Relaxed structures: Zr6In2N

A uniaxial stress strained Zr6In2N along [110]. Positive strain is tensile. Indices refer to the conventional cell of the ordered crystal (P4/mmm). The atoms and the rest of the lattice relaxed, so that the only stress is the imposed one.

Zr6In2N (P4/mmm), -1% uniaxial strain along [110], relaxed in r2SCAN (VASP):
{"group": "Cmmm", "cell": {"a": 6.29, "b": 6.37, "c": 9.034}, "sites": [["In", "4l", 0, 0.5, 0.2511], ["N", "2a", 0, 0, 0], ["Zr", "4e", 0.25, 0.25, 0], ["Zr", "4f", 0.25, 0.25, 0.5], ["Zr", "4k", 0, 0, 0.2561]]}

Zr6In2N (P4/mmm), -1% uniaxial strain along [110], relaxed in PBEsol (VASP):
{"group": "Cmmm", "cell": {"a": 6.241, "b": 6.323, "c": 8.874}, "sites": [["In", "4l", 0, 0.5, 0.2509], ["N", "2a", 0, 0, 0], ["Zr", "4e", 0.25, 0.25, 0], ["Zr", "4f", 0.25, 0.25, 0.5], ["Zr", "4k", 0, 0, 0.2567]]}

Zr6In2N (P4/mmm), -0.5% uniaxial strain along [110], relaxed in r2SCAN (VASP):
{"group": "Cmmm", "cell": {"a": 6.321, "b": 6.362, "c": 9.012}, "sites": [["In", "4l", 0, 0.5, 0.2512], ["N", "2a", 0, 0, 0], ["Zr", "4e", 0.25, 0.25, 0], ["Zr", "4f", 0.25, 0.25, 0.5], ["Zr", "4k", 0, 0, 0.2564]]}

Zr6In2N (P4/mmm), -0.5% uniaxial strain along [110], relaxed in PBEsol (VASP):
{"group": "Cmmm", "cell": {"a": 6.273, "b": 6.313, "c": 8.854}, "sites": [["In", "4l", 0, 0.5, 0.2509], ["N", "2a", 0, 0, 0], ["Zr", "4e", 0.25, 0.25, 0], ["Zr", "4f", 0.25, 0.25, 0.5], ["Zr", "4k", 0, 0, 0.257]]}

Zr6In2N (P4/mmm), +0.5% uniaxial strain along [110], relaxed in r2SCAN (VASP):
{"group": "Cmmm", "cell": {"a": 6.345, "b": 6.385, "c": 8.969}, "sites": [["In", "4l", 0, 0.5, 0.2512], ["N", "2a", 0, 0, 0], ["Zr", "4e", 0.25, 0.25, 0], ["Zr", "4f", 0.25, 0.25, 0.5], ["Zr", "4k", 0, 0, 0.257]]}

Zr6In2N (P4/mmm), +0.5% uniaxial strain along [110], relaxed in PBEsol (VASP):
{"group": "Cmmm", "cell": {"a": 6.295, "b": 6.336, "c": 8.811}, "sites": [["In", "4l", 0, 0.5, 0.251], ["N", "2a", 0, 0, 0], ["Zr", "4e", 0.25, 0.25, 0], ["Zr", "4f", 0.25, 0.25, 0.5], ["Zr", "4k", 0, 0, 0.2577]]}

Zr6In2N (P4/mmm), +1% uniaxial strain along [110], relaxed in r2SCAN (VASP):
{"group": "Cmmm", "cell": {"a": 6.337, "b": 6.417, "c": 8.946}, "sites": [["In", "4l", 0, 0.5, 0.2512], ["N", "2a", 0, 0, 0], ["Zr", "4e", 0.25, 0.25, 0], ["Zr", "4f", 0.25, 0.25, 0.5], ["Zr", "4k", 0, 0, 0.2573]]}

Zr6In2N (P4/mmm), +1% uniaxial strain along [110], relaxed in PBEsol (VASP):
{"group": "Cmmm", "cell": {"a": 6.286, "b": 6.367, "c": 8.789}, "sites": [["In", "4l", 0, 0.5, 0.2509], ["N", "2a", 0, 0, 0], ["Zr", "4e", 0.25, 0.25, 0], ["Zr", "4f", 0.25, 0.25, 0.5], ["Zr", "4k", 0, 0, 0.258]]}

Zr6In2N (P4/mmm), +1% uniaxial strain along [110], other dimensions held, relaxed in r2SCAN (VASP):
{"group": "Cmmm", "cell": {"a": 6.353, "b": 6.417, "c": 8.991}, "sites": [["In", "4l", 0, 0.5, 0.2512], ["N", "2a", 0, 0, 0], ["Zr", "4e", 0.25, 0.25, 0], ["Zr", "4f", 0.25, 0.25, 0.5], ["Zr", "4k", 0, 0, 0.2567]]}

Zr6In2N (P4/mmm), +1% uniaxial strain along [110], other dimensions held, relaxed in PBEsol (VASP):
{"group": "Cmmm", "cell": {"a": 6.304, "b": 6.367, "c": 8.833}, "sites": [["In", "4l", 0, 0.5, 0.251], ["N", "2a", 0, 0, 0], ["Zr", "4e", 0.25, 0.25, 0], ["Zr", "4f", 0.25, 0.25, 0.5], ["Zr", "4k", 0, 0, 0.2574]]}
